Relaxed structures: Fd-3m LaMg2(111) on R-3c LaAlO3(0001)

3 cells of LaMg2(111) on 4 of LaAlO3(0001), with [11-2] along [11-20]; the film is strained by −0.3% and −0.3% in the plane and +0.2% along its normal. The learned potential PET-MAD placed the film on the substrate, for up to three pairs of terminations. DFT then relaxed up to 6 Å on each side of the interface, with the rest of the substrate held and the rest of the film rigid, and the same atoms of each slab alone.

The interface (36 Al, 54 La, 36 Mg and 108 O atoms), relaxed in r2SCAN+rVV10:
234
Lattice="-10.6992 0 0 5.3496 -9.2658 0 0 0 48" pbc="T T F"
O -0.601 -6.666 6.931
O -3.276 -2.033 6.931
La -2.653 -7.562 7.192
La -5.327 -2.929 7.192
O -3.919 -5.575 7.356
O -6.594 -0.942 7.356
O -6.629 -4.9 7.495
O -9.304 -0.268 7.495
Al -5.383 -5.928 8.373
Al -8.057 -1.295 8.373
Al -0.035 -6.225 8.47
Al -2.71 -1.592 8.47
O -4.107 -7.168 9.33
O 1.235 -7.094 9.325
O 0.151 -4.668 9.268
La -7.983 -4.638 9.349
O -6.782 -2.535 9.33
O -1.44 -2.462 9.325
La -10.658 -0.005 9.349
O -2.523 -0.035 9.268
O -6.658 -6.849 9.355
O -1.473 -6.817 9.392
La -2.711 -4.639 9.436
O -9.333 -2.216 9.355
O -4.148 -2.184 9.392
La -5.385 -0.006 9.436
O -5.099 -4.645 9.604
O -7.773 -0.012 9.604
Al 2.697 -7.733 10.323
Al 0.022 -3.1 10.323
Al -2.703 -7.703 10.515
Al -5.378 -3.07 10.515
O 1.406 -8.623 11.508
O 4.046 -8.4 11.548
O 2.552 -6.178 11.508
O -2.881 -6.119 11.518
O -1.269 -3.99 11.508
O 1.371 -3.767 11.548
O -5.556 -1.486 11.518
O -0.123 -1.545 11.508
O -3.957 -8.585 11.593
O -1.255 -8.259 11.621
La -5.396 -6.215 11.565
La 0.041 -6.147 11.607
O -6.632 -3.952 11.593
O -3.93 -3.626 11.621
La -8.071 -1.582 11.565
La -2.634 -1.514 11.607
Al 5.349 -9.264 12.629
Al -0.013 -9.248 12.638
Al -2.688 -4.616 12.638
Al 2.674 -4.631 12.629
O -5.199 -7.721 13.727
La -2.675 -7.721 13.727
O 0.151 -7.721 13.727
La 2.675 -7.721 13.727
O -6.762 -5.535 13.727
O -1.413 -5.535 13.727
O -4.087 -5.275 13.727
O 1.262 -5.275 13.727
O -7.874 -3.089 13.727
La -5.35 -3.089 13.727
O -2.524 -3.089 13.727
La 0 -3.089 13.727
O -9.437 -0.902 13.727
O -4.087 -0.902 13.727
O -6.762 -0.642 13.727
O -1.413 -0.642 13.727
Al -5.35 -6.177 14.816
Al 0 -6.177 14.816
Al -8.024 -1.544 14.816
Al -2.675 -1.544 14.816
O -1.262 -7.08 15.905
O 4.087 -7.08 15.905
O -3.937 -6.819 15.905
O 1.413 -6.819 15.905
O -5.5 -4.633 15.905
La -2.675 -4.633 15.905
O -0.15 -4.633 15.905
La 2.675 -4.633 15.905
O -3.937 -2.447 15.905
O 1.413 -2.447 15.905
O -6.612 -2.186 15.905
O -1.262 -2.186 15.905
O -8.175 0 15.905
La -5.35 0 15.905
O -2.825 0 15.905
La 0 0 15.905
Al -2.675 -7.721 16.994
Al 2.675 -7.721 16.994
Al -5.35 -3.089 16.994
Al 0 -3.089 16.994
O -1.413 -8.624 18.083
O 3.937 -8.624 18.083
O -4.087 -8.363 18.083
O 1.262 -8.363 18.083
La -5.35 -6.177 18.083
O -2.524 -6.177 18.083
La 0 -6.177 18.083
O 2.825 -6.177 18.083
O -4.087 -3.991 18.083
O 1.262 -3.991 18.083
O -6.762 -3.73 18.083
O -1.413 -3.73 18.083
La -8.024 -1.544 18.083
O -5.199 -1.544 18.083
La -2.675 -1.544 18.083
O 0.151 -1.544 18.083
Al -2.675 -4.633 19.172
Al 2.675 -4.633 19.172
Al -5.35 0 19.172
Al 0 0 19.172
O -5.5 -7.721 20.261
La -2.675 -7.721 20.261
O -0.15 -7.721 20.261
La 2.675 -7.721 20.261
O -3.937 -5.535 20.261
O 1.413 -5.535 20.261
O -6.612 -5.275 20.261
O -1.262 -5.275 20.261
O -8.175 -3.089 20.261
La -5.35 -3.089 20.261
O -2.825 -3.089 20.261
La 0 -3.089 20.261
O -6.612 -0.902 20.261
O -1.262 -0.902 20.261
O -9.287 -0.642 20.261
O -3.937 -0.642 20.261
Al -8.023 -1.537 21.347
Al -5.354 -6.171 21.357
Al 0.004 -6.185 21.358
Al -2.665 -1.552 21.357
La -5.339 -9.253 22.425
O -2.55 -9.256 22.422
O -4.073 -7.039 22.425
O -1.394 -6.847 22.44
La -2.686 -4.651 22.427
La -8.02 -4.615 22.438
O -5.236 -4.617 22.445
O -1.408 -2.497 22.398
O -6.737 -2.41 22.444
O -9.411 -2.218 22.441
La -5.349 -0.012 22.443
O -2.5 -0.004 22.436
O 1.271 -7.09 22.456
O -6.77 -6.798 22.457
O 0.163 -4.643 22.48
O -4.07 -2.205 22.471
Al 2.677 -7.73 23.522
Al -5.361 -3.089 23.534
Al -0.001 -3.07 23.515
Al -2.68 -7.723 23.572
O -4.031 -8.583 24.524
O -2.754 -6.118 24.542
O -0.23 -1.498 24.491
O 1.463 -8.718 24.612
O -1.254 -8.478 24.558
O 4.08 -8.297 24.637
La -5.254 -6.221 24.643
La -0.092 -6.208 24.613
O -6.689 -3.914 24.648
La -8.021 -1.455 24.597
O 2.47 -6.188 24.689
O -1.275 -3.925 24.678
O -3.981 -3.824 24.664
O 1.404 -3.67 24.726
O -5.43 -1.579 24.709
La -2.679 -1.571 24.663
Al -0.014 -0.009 25.642
Al -0.012 -9.161 25.729
Al -2.634 -4.679 25.722
Al 2.68 -4.687 25.684
O 0.33 -7.515 26.55
O -9.464 -1.074 26.51
La 2.73 -7.737 26.708
La -5.254 -3.131 26.697
La -0.073 -3.021 26.721
O -1.45 -0.632 26.71
O -6.657 -5.314 26.848
O -2.736 -3.096 26.932
O 1.487 -4.86 27.082
Mg -5.285 -6.475 28.033
La -3.376 -9.168 28.231
La -0.15 -6.265 28.44
Mg -2.961 -4.645 28.433
Mg -5.588 -0.525 28.593
La -2.267 -1.342 28.845
La -7.733 -4.236 28.98
La -2.194 -7.331 30.247
Mg 3.099 -7.274 30.602
Mg -4.857 -2.683 30.81
Mg 0.464 -2.574 30.784
Mg -4.987 -5.707 31.058
Mg -5.056 -8.832 31.197
Mg 0.597 -8.821 31.196
Mg -2.092 -4.118 31.22
Mg -7.492 -1.22 31.191
Mg 0.596 -5.608 31.472
La -7.489 -4.229 33.062
La -2.217 -1.094 33.075
La -2.164 -7.296 33.329
Mg 1.39 -7.26 33.667
Mg -3.96 -4.171 33.667
Mg -9.31 -1.083 33.667
La -5.743 -7.26 34.3
La -0.394 -4.171 34.3
La -5.743 -1.083 34.3
Mg -3.068 -8.804 36.202
Mg 2.281 -8.804 36.202
Mg -0.394 -7.26 36.202
Mg -3.068 -5.716 36.202
Mg 2.281 -5.716 36.202
Mg -5.743 -4.171 36.202
Mg -8.418 -2.627 36.202
Mg -3.068 -2.627 36.202
Mg -0.394 -1.083 36.202
La -5.745 -7.259 38.126
La -0.396 -4.171 38.126
La -5.745 -1.082 38.126
Mg -2.181 -7.262 38.679
Mg -7.53 -4.174 38.679
Mg -2.181 -1.085 38.679
La 1.378 -7.264 39.334
La -3.971 -4.175 39.334
La -9.321 -1.087 39.334
Mg -1.303 -8.803 41.129
Mg 4.053 -8.814 41.131
Mg -3.963 -7.263 41.131
Mg -6.652 -5.714 41.129
Mg -1.297 -5.726 41.131
Mg 1.386 -4.174 41.131
Mg -6.647 -2.637 41.131
Mg -1.303 -2.626 41.129
Mg -3.963 -1.085 41.131

The strained slab of Fd-3m LaMg2(111) alone (18 La and 36 Mg atoms), relaxed in r2SCAN+rVV10:
54
Lattice="-10.6992 0 0 5.3496 -9.2658 0 0 0 25.92" pbc="T T F"
La 0.982 -7.319 6.434
La -4.369 -4.23 6.433
La -9.718 -1.142 6.434
Mg -6.144 -7.303 6.822
Mg -0.795 -4.214 6.82
Mg -6.145 -1.126 6.82
La -2.595 -7.324 7.566
La -7.945 -4.235 7.561
La -2.595 -1.146 7.562
Mg -5.272 -8.868 9.412
Mg 0.082 -8.866 9.414
Mg 2.759 -7.325 9.412
Mg -5.267 -5.777 9.414
Mg 0.078 -5.779 9.411
Mg -2.59 -4.236 9.412
Mg -5.272 -2.691 9.411
Mg 0.082 -2.689 9.415
Mg -7.94 -1.149 9.411
La -2.603 -7.341 11.338
La -7.954 -4.253 11.34
La -2.604 -1.165 11.339
Mg 0.977 -7.312 11.951
Mg -4.373 -4.224 11.951
Mg -9.723 -1.135 11.951
La -6.156 -7.312 12.585
La -0.807 -4.224 12.585
La -6.156 -1.135 12.585
Mg -3.482 -8.857 14.486
Mg 1.868 -8.857 14.486
Mg -0.807 -7.312 14.486
Mg -3.481 -5.768 14.486
Mg 1.868 -5.768 14.486
Mg -6.156 -4.224 14.486
Mg -8.831 -2.679 14.486
Mg -3.481 -2.679 14.486
Mg -0.807 -1.135 14.486
La -6.158 -7.312 16.411
La -0.809 -4.223 16.411
La -6.158 -1.135 16.411
Mg -2.594 -7.315 16.963
Mg -7.943 -4.226 16.963
Mg -2.594 -1.137 16.963
La 0.965 -7.316 17.619
La -4.384 -4.227 17.619
La -9.734 -1.139 17.619
Mg -1.716 -8.855 19.414
Mg 3.64 -8.867 19.415
Mg -4.376 -7.315 19.415
Mg -7.065 -5.767 19.414
Mg -1.71 -5.778 19.415
Mg 0.973 -4.226 19.415
Mg -7.06 -2.689 19.415
Mg -1.716 -2.678 19.414
Mg -4.376 -1.137 19.415

The interface (36 Al, 54 La, 36 Mg and 108 O atoms), relaxed in r2SCAN+rVV10:
234
Lattice="-10.6992 0 0 5.3496 -9.2658 0 0 0 48" pbc="T T F"
O -0.601 -6.666 6.685
O -3.276 -2.033 6.685
La -2.653 -7.562 6.946
La -5.327 -2.929 6.946
O -3.919 -5.575 7.11
O -6.594 -0.942 7.11
O -6.629 -4.9 7.249
O -9.304 -0.268 7.249
Al -5.383 -5.928 8.127
Al -8.057 -1.295 8.127
Al -0.035 -6.225 8.224
Al -2.71 -1.592 8.224
O 0.151 -4.668 9.022
O -2.523 -0.035 9.022
O -4.107 -7.168 9.084
O 1.235 -7.094 9.079
O -6.658 -6.849 9.109
O -1.473 -6.817 9.146
La -7.983 -4.638 9.103
O -6.782 -2.535 9.084
O -1.44 -2.462 9.079
O -9.333 -2.216 9.109
O -4.148 -2.184 9.146
La -10.658 -0.005 9.103
La -2.711 -4.639 9.19
La -5.385 -0.006 9.19
O -5.099 -4.645 9.358
O -7.773 -0.012 9.358
Al 2.697 -7.733 10.077
Al 0.022 -3.1 10.077
Al -2.703 -7.703 10.27
Al -5.378 -3.07 10.27
O -3.957 -8.585 11.347
O 1.406 -8.623 11.262
O 4.046 -8.4 11.302
La -5.396 -6.215 11.319
O 2.552 -6.178 11.262
O -2.881 -6.119 11.272
O -6.632 -3.952 11.347
O -1.269 -3.99 11.262
O 1.371 -3.767 11.302
La -8.071 -1.582 11.319
O -5.556 -1.486 11.272
O -0.123 -1.545 11.262
O -1.255 -8.259 11.375
La 0.041 -6.147 11.361
O -3.93 -3.626 11.375
La -2.634 -1.514 11.361
Al 5.349 -9.264 12.383
Al -0.013 -9.248 12.392
Al -2.688 -4.616 12.392
Al 2.674 -4.631 12.383
O -5.199 -7.721 13.481
La -2.675 -7.721 13.481
O 0.151 -7.721 13.481
La 2.675 -7.721 13.481
O -6.762 -5.535 13.481
O -1.413 -5.535 13.481
O -4.087 -5.275 13.481
O 1.262 -5.275 13.481
O -7.874 -3.089 13.481
La -5.35 -3.089 13.481
O -2.524 -3.089 13.481
La 0 -3.089 13.481
O -9.437 -0.902 13.481
O -4.087 -0.902 13.481
O -6.762 -0.642 13.481
O -1.413 -0.642 13.481
Al -5.35 -6.177 14.57
Al 0 -6.177 14.57
Al -8.024 -1.544 14.57
Al -2.675 -1.544 14.57
O -1.262 -7.08 15.659
O 4.087 -7.08 15.659
O -3.937 -6.819 15.659
O 1.413 -6.819 15.659
O -5.5 -4.633 15.659
La -2.675 -4.633 15.659
O -0.15 -4.633 15.659
La 2.675 -4.633 15.659
O -3.937 -2.447 15.659
O 1.413 -2.447 15.659
O -6.612 -2.186 15.659
O -1.262 -2.186 15.659
O -8.175 0 15.659
La -5.35 0 15.659
O -2.825 0 15.659
La 0 0 15.659
Al -2.675 -7.721 16.748
Al 2.675 -7.721 16.748
Al -5.35 -3.089 16.748
Al 0 -3.089 16.748
O -1.413 -8.624 17.837
O 3.937 -8.624 17.837
O -4.087 -8.363 17.837
O 1.262 -8.363 17.837
La -5.35 -6.177 17.837
O -2.524 -6.177 17.837
La 0 -6.177 17.837
O 2.825 -6.177 17.837
O -4.087 -3.991 17.837
O 1.262 -3.991 17.837
O -6.762 -3.73 17.837
O -1.413 -3.73 17.837
La -8.024 -1.544 17.837
O -5.199 -1.544 17.837
La -2.675 -1.544 17.837
O 0.151 -1.544 17.837
Al -2.675 -4.633 18.926
Al 2.675 -4.633 18.926
Al -5.35 0 18.926
Al 0 0 18.926
O -5.5 -7.721 20.015
La -2.675 -7.721 20.015
O -0.15 -7.721 20.015
La 2.675 -7.721 20.015
O -3.937 -5.535 20.015
O 1.413 -5.535 20.015
O -6.612 -5.275 20.015
O -1.262 -5.275 20.015
O -8.175 -3.089 20.015
La -5.35 -3.089 20.015
O -2.825 -3.089 20.015
La 0 -3.089 20.015
O -6.612 -0.902 20.015
O -1.262 -0.902 20.015
O -9.287 -0.642 20.015
O -3.937 -0.642 20.015
Al -5.352 -6.175 21.108
Al 0.002 -6.187 21.109
Al -2.668 -1.554 21.128
Al -8.029 -1.535 21.106
La -5.373 -0.012 22.123
O -2.539 -9.25 22.199
La -5.328 -9.219 22.193
O 1.247 -7.156 22.179
O -4.078 -7.054 22.194
O -1.412 -6.832 22.199
O 3.938 -6.839 22.163
La -2.713 -4.671 22.188
O 0.185 -4.664 22.235
La -7.979 -4.622 22.176
O -5.242 -4.613 22.17
O -1.427 -2.509 22.208
O -6.737 -2.375 22.202
O -4.099 -2.164 22.219
O 1.268 -2.196 22.196
O -2.482 -0.018 22.241
Al 2.707 -7.715 23.27
Al 0.006 -3.1 23.27
Al -2.698 -7.703 23.372
Al -5.369 -3.071 23.352
O 2.446 -6.147 24.234
O -3.989 -8.657 24.327
La -0.019 -6.159 24.33
O -2.808 -6.112 24.343
O -6.727 -3.954 24.269
O -3.943 -3.795 24.282
O -0.207 -1.565 24.327
La -8.021 -1.545 24.331
O -1.235 -8.363 24.368
La -5.319 -6.069 24.422
O -1.21 -4.073 24.439
O 1.399 -3.645 24.438
La -2.683 -1.629 24.411
O 1.511 -8.629 24.478
O 4.164 -8.226 24.455
O -5.461 -1.496 24.472
Al 0.01 -9.194 25.266
Al 2.655 -4.693 25.378
Al -2.777 -4.59 25.441
Al 0.059 -0.106 25.391
O -6.798 -5.634 26.328
O 1.197 -5.35 26.418
O -2.476 -3.028 26.366
La 2.774 -7.658 26.506
La -0.08 -3.118 26.496
O -9.359 -1.023 26.494
O -1.336 -0.51 26.499
O 0.297 -8.477 26.837
Mg -7.89 -2.087 27.645
Mg -6.237 -4.649 27.945
Mg -0.997 -7.41 28.021
Mg -3.61 -6.091 27.981
Mg -3.976 -8.971 28.078
Mg -3.51 -3.154 28.061
Mg 1.501 -5.285 28.391
Mg -1.531 -0.907 28.422
Mg -4.641 -0.4 28.403
La -6.3 -7.447 30.284
La -1.188 -4.607 30.332
La -6.471 -1.859 30.468
Mg 0.72 -1.566 30.517
Mg 0.812 -7.628 30.651
Mg -4.536 -4.634 30.661
La -2.666 -7.848 31.056
La -2.868 -1.464 31.203
La 2.547 -4.619 31.303
Mg -0.126 -9.251 33.29
Mg 5.224 -9.251 33.29
Mg 2.549 -7.706 33.29
Mg -5.475 -6.162 33.29
Mg -0.126 -6.162 33.29
Mg -2.801 -4.618 33.29
Mg -5.475 -3.073 33.29
Mg -0.126 -3.073 33.29
Mg -8.15 -1.529 33.29
La -2.801 -7.706 35.191
La 2.549 -4.618 35.191
La -2.801 -1.529 35.191
Mg 4.332 -7.706 35.825
Mg -1.017 -4.618 35.825
Mg -6.367 -1.529 35.825
La 0.766 -7.706 36.459
La -4.584 -4.618 36.459
La 0.766 -1.529 36.459
Mg -1.912 -9.253 38.341
Mg 3.438 -9.253 38.347
Mg -4.586 -7.705 38.344
Mg -1.912 -6.164 38.347
Mg 3.437 -6.164 38.341
Mg 0.763 -4.617 38.344
Mg -7.261 -3.075 38.347
Mg -1.912 -3.075 38.341
Mg -4.586 -1.528 38.344
La 0.768 -7.705 40.193
La -4.581 -4.617 40.193
La 0.768 -1.528 40.193
Mg -2.809 -7.711 40.962
Mg 2.541 -4.622 40.962
Mg -2.809 -1.533 40.962
La 4.32 -7.708 41.287
La -1.03 -4.62 41.287
La -6.379 -1.531 41.287

The strained slab of Fd-3m LaMg2(111) alone (18 La and 36 Mg atoms), relaxed in r2SCAN+rVV10:
54
Lattice="-10.6992 0 0 5.3496 -9.2658 0 0 0 26.88" pbc="T T F"
Mg -1.226 -7.74 6.884
Mg -3.933 -6.178 6.885
Mg 1.414 -6.219 6.868
Mg -6.575 -4.652 6.884
Mg -3.936 -3.13 6.868
Mg 1.417 -3.089 6.884
Mg -1.226 -1.563 6.884
Mg -9.286 -0.041 6.868
Mg -3.933 -0.001 6.885
La 4.112 -7.723 8.81
La -1.238 -4.634 8.81
La -6.588 -1.545 8.81
Mg 0.536 -7.745 9.387
Mg -4.814 -4.656 9.388
Mg 0.536 -1.567 9.387
La -3.043 -7.771 9.861
La 2.307 -4.682 9.862
La -3.042 -1.594 9.862
Mg 2.323 -7.744 11.907
Mg -5.701 -6.199 11.907
Mg -0.352 -6.199 11.907
Mg -3.026 -4.655 11.907
Mg -5.701 -3.111 11.907
Mg -0.352 -3.111 11.907
Mg -8.376 -1.567 11.907
Mg -5.701 -0.022 11.907
Mg -0.352 -0.022 11.907
La -3.026 -7.744 13.809
La 2.323 -4.655 13.809
La -3.026 -1.567 13.809
Mg 4.106 -7.744 14.442
Mg -1.243 -4.655 14.442
Mg -6.593 -1.567 14.442
La 0.54 -7.744 15.076
La -4.81 -4.655 15.076
La 0.54 -1.567 15.076
Mg -4.812 -7.743 16.961
Mg -2.138 -6.202 16.964
Mg 3.212 -6.202 16.959
Mg 0.537 -4.654 16.961
Mg -7.487 -3.113 16.964
Mg -2.138 -3.113 16.959
Mg -4.812 -1.566 16.961
Mg -7.488 -0.024 16.959
Mg -2.138 -0.024 16.964
La 0.542 -7.743 18.81
La -4.807 -4.654 18.81
La 0.542 -1.565 18.81
Mg -3.035 -7.748 19.579
Mg 2.315 -4.66 19.579
Mg -3.035 -1.571 19.579
La 4.094 -7.746 19.904
La -1.256 -4.657 19.904
La -6.605 -1.568 19.904
